Relaxed structures: P-3m1 TiTe2(0001) on Cmcm ZrSi2(010)

12 cells of TiTe2(0001) on 11 of ZrSi2(010), with [11-20] along [301]; the film is strained by +2.9% and −3.0% in the plane and +0.4% along its normal. The learned potential PET-MAD placed the film on the substrate, for up to three pairs of terminations. DFT then relaxed up to 6 Å on each side of the interface, with the rest of the substrate held and the rest of the film rigid, and the same atoms of each slab alone.

The interface (88 Si, 48 Te, 24 Ti and 44 Zr atoms), relaxed in r2SCAN+rVV10:
204
Lattice="3.6636 11.0461 0 -10.9909 7.3641 0 0 0 38.4" pbc="T T F"
Si -4.578 3.683 6.639
Si -0.914 3.683 6.639
Si -6.416 5.518 6.638
Si -2.753 5.518 6.638
Si 0.911 5.518 6.638
Si -8.241 7.365 6.639
Si -4.578 7.365 6.639
Si -0.914 7.365 6.639
Si -10.08 9.2 6.638
Si -6.416 9.2 6.638
Si -2.753 9.2 6.638
Si 0.911 9.2 6.638
Si -8.241 11.047 6.639
Si -4.578 11.047 6.639
Si -0.914 11.047 6.639
Si 2.749 11.047 6.639
Si -6.416 12.882 6.638
Si -2.753 12.882 6.638
Si 0.911 12.882 6.638
Si -8.241 14.729 6.639
Si -4.578 14.729 6.639
Si -6.416 16.564 6.638
Zr -0.917 1.838 8.812
Zr -4.581 5.52 8.812
Zr -0.917 5.52 8.812
Zr -8.245 9.202 8.812
Zr -4.581 9.202 8.812
Zr -0.917 9.202 8.812
Zr 2.746 9.202 8.812
Zr -8.245 12.884 8.812
Zr -4.581 12.884 8.812
Zr -0.917 12.884 8.812
Zr -4.581 16.566 8.812
Si -2.749 3.68 9.554
Si 0.915 3.68 9.554
Si -10.076 7.362 9.554
Si -6.413 7.362 9.554
Si -2.749 7.362 9.554
Si 0.915 7.362 9.554
Si -6.413 11.044 9.554
Si -2.749 11.044 9.554
Si 0.915 11.044 9.554
Si -6.413 14.726 9.554
Si -2.749 14.726 9.554
Si -4.58 3.682 11.112
Si -0.916 3.682 11.112
Si -8.243 7.364 11.112
Si -4.58 7.364 11.112
Si -0.916 7.364 11.112
Si -8.243 11.046 11.112
Si -4.58 11.046 11.112
Si -0.916 11.046 11.112
Si 2.748 11.046 11.112
Si -8.243 14.728 11.112
Si -4.58 14.728 11.112
Zr -2.748 1.841 11.907
Zr -6.411 5.523 11.907
Zr -2.748 5.523 11.907
Zr 0.916 5.523 11.907
Zr -10.075 9.205 11.907
Zr -6.411 9.205 11.907
Zr -2.748 9.205 11.907
Zr 0.916 9.205 11.907
Zr -6.411 12.887 11.907
Zr -2.748 12.887 11.907
Zr -6.411 16.569 11.907
Si -0.916 1.841 14.046
Si -2.748 3.682 14.044
Si 0.916 3.682 14.044
Si -8.243 5.523 14.046
Si -4.58 5.523 14.046
Si -0.916 5.523 14.046
Si -10.075 7.364 14.044
Si -6.411 7.364 14.044
Si -2.748 7.364 14.044
Si 0.916 7.364 14.044
Si -8.243 9.205 14.046
Si -4.58 9.205 14.046
Si -0.916 9.205 14.046
Si 2.748 9.205 14.046
Si -6.411 11.046 14.044
Si -2.748 11.046 14.044
Si 0.916 11.046 14.044
Si -8.243 12.887 14.046
Si -4.58 12.887 14.046
Si -0.916 12.887 14.046
Si -6.411 14.728 14.044
Si -2.748 14.728 14.044
Zr -4.576 3.672 16.193
Zr -0.921 3.674 16.172
Zr -8.252 7.346 16.167
Zr -4.575 7.357 16.16
Zr -0.908 7.376 16.17
Zr 2.739 11.039 16.203
Zr -8.252 11.051 16.166
Zr -4.57 11.059 16.169
Zr -0.9 11.054 16.2
Zr -8.242 14.745 16.179
Zr -4.577 14.727 16.184
Si -2.775 5.52 16.947
Si 0.947 5.534 16.928
Si -6.418 5.511 17.033
Si -10.092 9.209 17.015
Si -6.416 9.196 16.954
Si -2.732 9.201 16.991
Si -6.404 12.904 17.012
Si -2.738 1.861 17.081
Si 0.917 9.197 17.064
Si -2.74 12.905 17.06
Si -6.415 16.552 17.059
Si -0.91 5.528 18.393
Si -8.251 9.21 18.548
Si -4.57 9.194 18.527
Si -0.91 1.855 18.635
Si -4.563 5.539 18.586
Si -0.917 9.212 18.593
Si 2.734 9.192 18.623
Si -8.257 12.872 18.552
Si -4.576 12.902 18.606
Si -0.898 12.921 18.629
Si -4.579 16.556 18.629
Zr -6.418 7.371 19.116
Zr -6.398 11.034 19.082
Zr 0.884 3.736 19.217
Zr -10.09 7.345 19.181
Zr -2.693 7.341 19.186
Zr -2.744 11.053 19.181
Zr 0.898 11.056 19.344
Zr -6.433 14.69 19.334
Zr -2.714 3.762 19.441
Zr 0.887 7.318 19.374
Zr -2.729 14.738 19.381
Te -0.968 5.48 21.459
Te -4.659 4.61 21.731
Te -2.165 1.806 21.758
Te -3.419 8.339 21.812
Te 0.384 9.245 21.766
Te -2.19 11.998 21.838
Te -8.238 14.005 21.769
Te -4.625 14.865 21.798
Te -7.083 7.426 21.93
Te -9.491 10.1 21.869
Te -5.878 11.092 21.902
Te -6.997 17.579 21.936
Ti 1.066 4.968 23.444
Ti -1.299 7.634 23.409
Ti -2.583 3.999 23.454
Ti -4.962 6.742 23.548
Ti -0.107 11.413 23.532
Ti -2.541 14.14 23.521
Ti -0.16 1.328 23.624
Ti 2.412 8.744 23.625
Ti -7.465 9.579 23.642
Ti -3.759 10.446 23.554
Ti -6.193 13.283 23.555
Ti -8.614 5.913 23.669
Te -2.874 6.155 25.145
Te 0.742 7.112 25.126
Te -1.669 9.792 25.146
Te -0.505 3.512 25.184
Te -6.53 5.239 25.247
Te -5.332 8.926 25.223
Te -7.841 11.791 25.187
Te -4.133 12.622 25.204
Te -0.474 13.553 25.187
Te -9.039 8.076 25.291
Te 1.934 10.838 25.276
Te -6.558 15.404 25.277
Te -2.01 1.906 28.446
Te -4.452 4.668 28.446
Te -0.788 5.588 28.446
Te -6.894 7.429 28.446
Te -3.231 8.35 28.446
Te 0.433 9.27 28.446
Te -9.337 10.191 28.446
Te -5.673 11.111 28.446
Te -2.01 12.032 28.446
Te -8.116 13.873 28.446
Te -4.452 14.793 28.446
Te -6.894 17.555 28.446
Ti 0.051 1.287 30.152
Ti -2.392 4.048 30.152
Ti 1.272 4.969 30.152
Ti -8.498 5.889 30.152
Ti -4.834 6.81 30.152
Ti -1.171 7.73 30.152
Ti 2.493 8.651 30.152
Ti -7.277 9.571 30.152
Ti -3.613 10.492 30.152
Ti 0.051 11.412 30.152
Ti -6.056 13.253 30.152
Ti -2.392 14.174 30.152
Te -0.325 3.448 31.866
Te -6.431 5.289 31.866
Te -2.767 6.21 31.866
Te 0.896 7.13 31.866
Te -8.873 8.051 31.866
Te -5.21 8.971 31.866
Te -1.546 9.892 31.866
Te 2.118 10.812 31.866
Te -7.652 11.733 31.866
Te -3.989 12.653 31.866
Te -0.325 13.574 31.866
Te -6.431 15.415 31.866

The strained slab of P-3m1 TiTe2(0001) alone (48 Te and 24 Ti atoms), relaxed in r2SCAN+rVV10:
72
Lattice="3.6636 11.0461 0 -10.9909 7.3641 0 0 0 23.04" pbc="T T F"
Te -2.147 1.915 6.489
Te -4.589 4.677 6.489
Te -0.926 5.597 6.488
Te -7.032 7.438 6.489
Te -3.369 8.359 6.489
Te 0.295 9.279 6.488
Te -9.474 10.2 6.488
Te -5.811 11.12 6.488
Te -2.147 12.04 6.489
Te -8.253 13.882 6.488
Te -4.59 14.802 6.489
Te -7.032 17.564 6.489
Ti -0.075 1.303 8.201
Ti -2.517 4.066 8.202
Ti 1.146 4.986 8.201
Ti -8.623 5.907 8.201
Ti -4.96 6.826 8.202
Ti -1.296 7.748 8.201
Ti 2.367 8.667 8.201
Ti -7.402 9.589 8.202
Ti -3.739 10.508 8.201
Ti -0.075 11.43 8.201
Ti -6.181 13.27 8.202
Ti -2.518 14.192 8.201
Te -0.452 3.452 9.895
Te -6.558 5.293 9.895
Te -2.895 6.213 9.894
Te 0.769 7.133 9.895
Te -9.001 8.054 9.895
Te -5.337 8.975 9.895
Te -1.673 9.894 9.895
Te 1.991 10.815 9.894
Te -7.78 11.736 9.895
Te -4.116 12.657 9.895
Te -0.452 13.576 9.894
Te -6.558 15.418 9.895
Te -2.015 1.929 13.106
Te -4.457 4.69 13.106
Te -0.794 5.611 13.106
Te -6.9 7.452 13.106
Te -3.236 8.372 13.106
Te 0.428 9.293 13.106
Te -9.342 10.213 13.106
Te -5.678 11.134 13.106
Te -2.015 12.054 13.106
Te -8.121 13.895 13.106
Te -4.457 14.816 13.106
Te -6.9 17.577 13.106
Ti 0.045 1.309 14.812
Ti -2.397 4.071 14.812
Ti 1.267 4.991 14.812
Ti -8.503 5.912 14.812
Ti -4.84 6.832 14.812
Ti -1.176 7.753 14.812
Ti 2.488 8.674 14.812
Ti -7.282 9.594 14.812
Ti -3.618 10.514 14.812
Ti 0.045 11.435 14.812
Ti -6.061 13.276 14.812
Ti -2.397 14.197 14.812
Te -0.33 3.471 16.526
Te -6.436 5.312 16.526
Te -2.772 6.232 16.526
Te 0.891 7.153 16.526
Te -8.879 8.073 16.526
Te -5.215 8.994 16.526
Te -1.551 9.914 16.526
Te 2.112 10.835 16.526
Te -7.657 11.755 16.526
Te -3.994 12.676 16.526
Te -0.33 13.596 16.526
Te -6.436 15.437 16.526

The interface (88 Si, 48 Te, 24 Ti and 44 Zr atoms), relaxed in r2SCAN+rVV10:
204
Lattice="3.6636 11.0461 0 -10.9909 7.3641 0 0 0 38.4" pbc="T T F"
Si -0.919 1.839 6.538
Si -4.582 5.521 6.538
Si -0.919 5.521 6.538
Si -8.246 9.203 6.538
Si -4.582 9.203 6.538
Si -0.919 9.203 6.538
Si 2.745 9.203 6.538
Si -8.246 12.885 6.538
Si -4.582 12.885 6.538
Si -0.919 12.885 6.538
Si -4.582 16.567 6.538
Zr -2.751 3.681 7.126
Zr 0.913 3.681 7.126
Zr -10.078 7.363 7.126
Zr -6.414 7.363 7.126
Zr -2.751 7.363 7.126
Zr 0.913 7.363 7.126
Zr -6.414 11.045 7.126
Zr -2.751 11.045 7.126
Zr 0.913 11.045 7.126
Zr -6.414 14.727 7.126
Zr -2.751 14.727 7.126
Si -2.748 1.842 9.24
Si -4.581 3.683 9.243
Si -0.918 3.683 9.243
Si -6.412 5.524 9.24
Si -2.748 5.524 9.24
Si 0.916 5.524 9.24
Si -8.245 7.365 9.243
Si -4.581 7.365 9.243
Si -0.918 7.365 9.243
Si -10.075 9.206 9.24
Si -6.412 9.206 9.24
Si -2.748 9.206 9.24
Si 0.916 9.206 9.24
Si -8.245 11.047 9.243
Si -4.581 11.047 9.243
Si -0.918 11.047 9.243
Si 2.746 11.047 9.243
Si -6.412 12.888 9.24
Si -2.748 12.888 9.24
Si -8.245 14.729 9.243
Si -4.581 14.729 9.243
Si -6.412 16.57 9.24
Zr -0.916 1.841 11.391
Zr -8.243 5.523 11.391
Zr -4.58 5.523 11.391
Zr -0.916 5.523 11.391
Zr -8.243 9.205 11.391
Zr -4.58 9.205 11.391
Zr -0.916 9.205 11.391
Zr 2.748 9.205 11.391
Zr -8.243 12.887 11.391
Zr -4.58 12.887 11.391
Zr -0.916 12.887 11.391
Si -2.748 3.682 12.186
Si 0.916 3.682 12.186
Si -10.075 7.364 12.186
Si -6.411 7.364 12.186
Si -2.748 7.364 12.186
Si 0.916 7.364 12.186
Si -6.411 11.046 12.186
Si -2.748 11.046 12.186
Si 0.916 11.046 12.186
Si -6.411 14.728 12.186
Si -2.748 14.728 12.186
Si -4.58 3.682 13.727
Si -0.916 3.682 13.727
Si -8.243 7.364 13.727
Si -4.58 7.364 13.727
Si -0.916 7.364 13.727
Si -8.243 11.046 13.727
Si -4.58 11.046 13.727
Si -0.916 11.046 13.727
Si 2.748 11.046 13.727
Si -8.243 14.728 13.727
Si -4.58 14.728 13.727
Zr -2.748 1.841 14.522
Zr -6.411 5.523 14.522
Zr -2.748 5.523 14.522
Zr 0.916 5.523 14.522
Zr -10.075 9.205 14.522
Zr -6.411 9.205 14.522
Zr -2.748 9.205 14.522
Zr 0.916 9.205 14.522
Zr -6.411 12.887 14.522
Zr -2.748 12.887 14.522
Zr -6.411 16.569 14.522
Si 0.911 3.675 16.647
Si -2.742 7.368 16.641
Si 0.927 7.369 16.65
Si -6.419 11.044 16.643
Si -0.913 1.823 16.692
Si -2.744 3.679 16.682
Si -8.25 5.529 16.693
Si -4.574 5.515 16.682
Si -0.91 5.519 16.656
Si -10.087 7.36 16.678
Si -6.427 7.363 16.666
Si -8.242 9.185 16.669
Si -4.583 9.202 16.66
Si -0.918 9.215 16.676
Si 2.741 9.219 16.691
Si -2.738 11.05 16.668
Si 0.925 11.047 16.684
Si -8.243 12.896 16.655
Si -4.582 12.903 16.683
Si -0.918 12.885 16.702
Si -6.42 14.735 16.677
Si -2.753 14.73 16.695
Zr -0.894 7.393 18.737
Zr -8.255 11.018 18.726
Zr -0.896 3.684 18.81
Zr -8.254 7.327 18.809
Zr -4.549 7.37 18.769
Zr -4.629 11.019 18.773
Zr -0.931 11.061 18.845
Zr 2.73 11.052 18.83
Zr -8.245 14.726 18.797
Zr -4.573 3.691 18.877
Zr -4.592 14.736 18.863
Si -2.726 5.528 19.09
Si 0.922 5.526 19.064
Si -2.747 9.211 19.224
Si -6.441 12.88 19.202
Si -2.778 12.879 19.216
Si -6.427 9.171 19.268
Si -6.407 5.551 19.538
Si -10.05 9.203 19.549
Si -2.729 1.838 19.571
Si 0.907 9.194 19.625
Si -6.449 16.577 19.636
Te -0.818 4.763 21.831
Te -3.315 7.6 21.778
Te -5.545 10.499 21.818
Te -4.452 3.929 21.932
Te -1.884 11.342 21.902
Te -8.103 13.296 21.852
Te -4.427 14.184 21.92
Te -6.962 6.652 21.972
Te 0.494 8.663 22.128
Te -9.348 9.533 22.061
Te 1.638 12.254 22.084
Te -6.85 16.881 22.188
Ti -1.249 6.943 23.502
Ti 1.251 4.407 23.621
Ti -7.144 8.966 23.595
Ti -3.531 9.775 23.567
Ti -6.01 12.618 23.591
Ti -2.375 13.478 23.644
Ti -2.406 3.4 23.729
Ti -4.833 6.086 23.652
Ti 0.072 0.674 23.81
Ti 2.562 7.919 23.778
Ti 0.029 10.812 23.814
Ti -4.76 16.19 23.808
Te -7.613 11.08 25.233
Te -3.963 11.924 25.25
Te -2.761 5.561 25.328
Te 0.844 6.46 25.311
Te -8.756 7.433 25.321
Te -5.142 8.305 25.263
Te -1.543 9.124 25.272
Te -0.28 2.862 25.369
Te -6.349 4.583 25.395
Te 2.154 10.132 25.405
Te -0.326 12.948 25.415
Te -6.371 14.664 25.414
Te -1.839 1.246 28.555
Te -4.281 4.007 28.555
Te -0.617 4.928 28.555
Te -6.723 6.769 28.555
Te -3.06 7.689 28.555
Te 0.604 8.61 28.555
Te -9.166 9.53 28.555
Te -5.502 10.451 28.555
Te -1.839 11.371 28.555
Te -7.945 13.212 28.555
Te -4.281 14.133 28.555
Te -6.723 16.894 28.555
Ti -2.221 3.388 30.261
Ti -4.663 6.149 30.261
Ti -1 7.07 30.261
Ti -10.769 7.99 30.261
Ti -7.106 8.911 30.261
Ti -3.442 9.832 30.261
Ti 0.222 10.752 30.261
Ti -9.548 11.672 30.261
Ti -5.885 12.593 30.261
Ti -2.221 13.514 30.261
Ti -8.327 15.355 30.261
Ti -4.663 16.275 30.261
Te -0.154 2.788 31.975
Te -6.26 4.629 31.975
Te -2.596 5.549 31.975
Te 1.067 6.47 31.975
Te -8.702 7.39 31.975
Te -5.039 8.311 31.975
Te -1.375 9.231 31.975
Te 2.288 10.152 31.975
Te -7.481 11.072 31.975
Te -3.818 11.993 31.975
Te -0.154 12.913 31.975
Te -6.26 14.754 31.975

The interface (88 Si, 48 Te, 24 Ti and 44 Zr atoms), relaxed in r2SCAN+rVV10:
204
Lattice="3.6636 11.0461 0 -10.9909 7.3641 0 0 0 38.4" pbc="T T F"
Zr -4.583 3.681 6.536
Zr -0.92 3.681 6.536
Zr -8.247 7.363 6.536
Zr -4.583 7.363 6.536
Zr -0.92 7.363 6.536
Zr -8.247 11.045 6.536
Zr -4.583 11.045 6.536
Zr -0.92 11.045 6.536
Zr 2.744 11.045 6.536
Zr -8.247 14.727 6.536
Zr -4.583 14.727 6.536
Si -6.413 5.52 6.873
Si -2.75 5.52 6.873
Si 0.914 5.52 6.873
Si -10.077 9.202 6.873
Si -6.413 9.202 6.873
Si -2.75 9.202 6.873
Si 0.914 9.202 6.873
Si -6.413 12.884 6.873
Si -2.75 12.884 6.873
Si 0.914 12.884 6.873
Si -6.413 16.566 6.873
Si -0.917 1.84 8.56
Si -4.581 5.522 8.56
Si -0.917 5.522 8.56
Si -8.244 9.204 8.56
Si -4.581 9.204 8.56
Si -0.917 9.204 8.56
Si 2.747 9.204 8.56
Si -8.244 12.886 8.56
Si -4.581 12.886 8.56
Si -0.917 12.886 8.56
Si -4.581 16.568 8.56
Zr -2.749 3.68 9.468
Zr 0.915 3.68 9.468
Zr -10.076 7.362 9.468
Zr -6.413 7.362 9.468
Zr -2.749 7.362 9.468
Zr 0.915 7.362 9.468
Zr -6.413 11.044 9.468
Zr -2.749 11.044 9.468
Zr 0.915 11.044 9.468
Zr -6.413 14.726 9.468
Zr -2.749 14.726 9.468
Si -2.748 1.841 11.58
Si -4.58 3.682 11.581
Si -0.916 3.682 11.581
Si -6.411 5.523 11.58
Si -2.748 5.523 11.58
Si 0.916 5.523 11.58
Si -8.243 7.364 11.581
Si -4.58 7.364 11.581
Si -0.916 7.364 11.581
Si -10.075 9.205 11.58
Si -6.411 9.205 11.58
Si -2.748 9.205 11.58
Si 0.916 9.205 11.58
Si -8.243 11.046 11.581
Si -4.58 11.046 11.581
Si -0.916 11.046 11.581
Si 2.748 11.046 11.581
Si -6.411 12.887 11.58
Si -2.748 12.887 11.58
Si -8.243 14.728 11.581
Si -4.58 14.728 11.581
Si -6.411 16.569 11.58
Zr -0.916 1.841 13.718
Zr -8.243 5.523 13.718
Zr -4.58 5.523 13.718
Zr -0.916 5.523 13.718
Zr -8.243 9.205 13.718
Zr -4.58 9.205 13.718
Zr -0.916 9.205 13.718
Zr 2.748 9.205 13.718
Zr -8.243 12.887 13.718
Zr -4.58 12.887 13.718
Zr -0.916 12.887 13.718
Si -2.748 3.682 14.513
Si 0.916 3.682 14.513
Si -10.075 7.364 14.513
Si -6.411 7.364 14.513
Si -2.748 7.364 14.513
Si 0.916 7.364 14.513
Si -6.411 11.046 14.513
Si -2.748 11.046 14.513
Si 0.916 11.046 14.513
Si -6.411 14.728 14.513
Si -2.748 14.728 14.513
Si -4.573 3.69 16.078
Si -0.917 3.667 16.079
Si -8.237 7.359 16.086
Si -4.572 7.389 16.074
Si -0.898 7.402 16.091
Si -8.252 11.014 16.08
Si -4.59 11.04 16.076
Si -0.909 11.044 16.096
Si 2.736 11.032 16.098
Si -8.258 14.74 16.087
Si -4.579 14.728 16.075
Zr -2.769 1.859 16.833
Zr -6.37 5.53 16.787
Zr 0.914 5.492 16.763
Zr -2.719 5.566 16.76
Zr -10.082 9.178 16.785
Zr -6.418 9.204 16.82
Zr -2.757 9.227 16.815
Zr -6.446 12.869 16.752
Zr -2.779 12.892 16.787
Zr -6.384 16.552 16.806
Zr 0.927 9.211 16.983
Si -0.913 1.801 18.943
Si -4.519 5.49 18.915
Si -0.907 5.51 18.908
Si -10.075 7.327 18.907
Si -6.396 7.325 18.905
Si -2.737 7.372 18.941
Si -6.433 11.086 18.926
Si -2.757 11.104 18.935
Si -8.261 12.9 18.89
Si 0.929 3.641 18.987
Si -8.156 5.574 19.015
Si -8.253 9.202 19.05
Si 0.916 11.167 19.023
Si -1.005 12.828 18.964
Si -4.657 12.904 18.956
Si -6.466 14.675 18.976
Si -2.724 14.731 18.959
Si -2.672 3.78 19.083
Si 0.838 7.225 19.116
Si -4.606 9.137 19.119
Si -1.005 9.21 19.059
Si 2.886 9.257 19.057
Te -3.347 2.925 21.838
Te -5.809 5.673 21.837
Te 1.472 7.585 21.846
Te -4.589 9.382 21.834
Te -7.045 12.171 21.824
Te -3.386 13.08 21.824
Te -5.814 15.864 21.837
Te 0.323 3.881 21.86
Te -2.182 6.602 21.882
Te -8.268 8.518 21.858
Te -0.927 10.247 21.886
Te 2.714 11.233 21.953
Ti -6.204 7.817 23.535
Ti -8.585 10.672 23.547
Ti -4.988 11.591 23.523
Ti -7.416 14.296 23.521
Ti -3.766 15.198 23.527
Ti -1.271 2.344 23.589
Ti -3.752 5.052 23.555
Ti -0.092 6.01 23.574
Ti -9.867 6.932 23.586
Ti -2.522 8.724 23.567
Ti 1.121 9.727 23.613
Ti -1.336 12.426 23.553
Te -7.768 6.321 25.229
Te -4.139 7.233 25.231
Te -10.19 9.11 25.248
Te -6.53 10.006 25.201
Te -2.924 10.927 25.203
Te -8.996 12.807 25.238
Te -5.349 13.706 25.231
Te -1.688 14.591 25.234
Te -7.769 16.439 25.243
Te -1.675 4.487 25.253
Te -0.462 8.157 25.258
Te 0.747 11.879 25.252
Te -3.213 2.949 28.446
Te 0.451 3.87 28.446
Te -5.655 5.711 28.446
Te -1.992 6.631 28.446
Te 1.672 7.552 28.446
Te -8.098 8.473 28.446
Te -4.434 9.393 28.446
Te -0.771 10.313 28.446
Te 2.893 11.234 28.446
Te -6.877 12.155 28.446
Te -3.213 13.075 28.446
Te -5.655 15.836 28.446
Ti -1.153 2.33 30.152
Ti -3.595 5.092 30.152
Ti 0.068 6.012 30.152
Ti -9.701 6.933 30.152
Ti -6.038 7.853 30.152
Ti -2.374 8.774 30.152
Ti 1.29 9.694 30.152
Ti -8.48 10.615 30.152
Ti -4.816 11.535 30.152
Ti -1.153 12.456 30.152
Ti -7.259 14.297 30.152
Ti -3.595 15.217 30.152
Te -5.192 3.571 31.865
Te -1.528 4.492 31.865
Te -7.634 6.333 31.865
Te -3.971 7.253 31.865
Te -0.307 8.174 31.865
Te -10.077 9.094 31.865
Te -6.413 10.015 31.865
Te -2.75 10.935 31.865
Te 0.914 11.856 31.865
Te -8.856 12.776 31.865
Te -5.192 13.697 31.865
Te -7.634 16.458 31.865
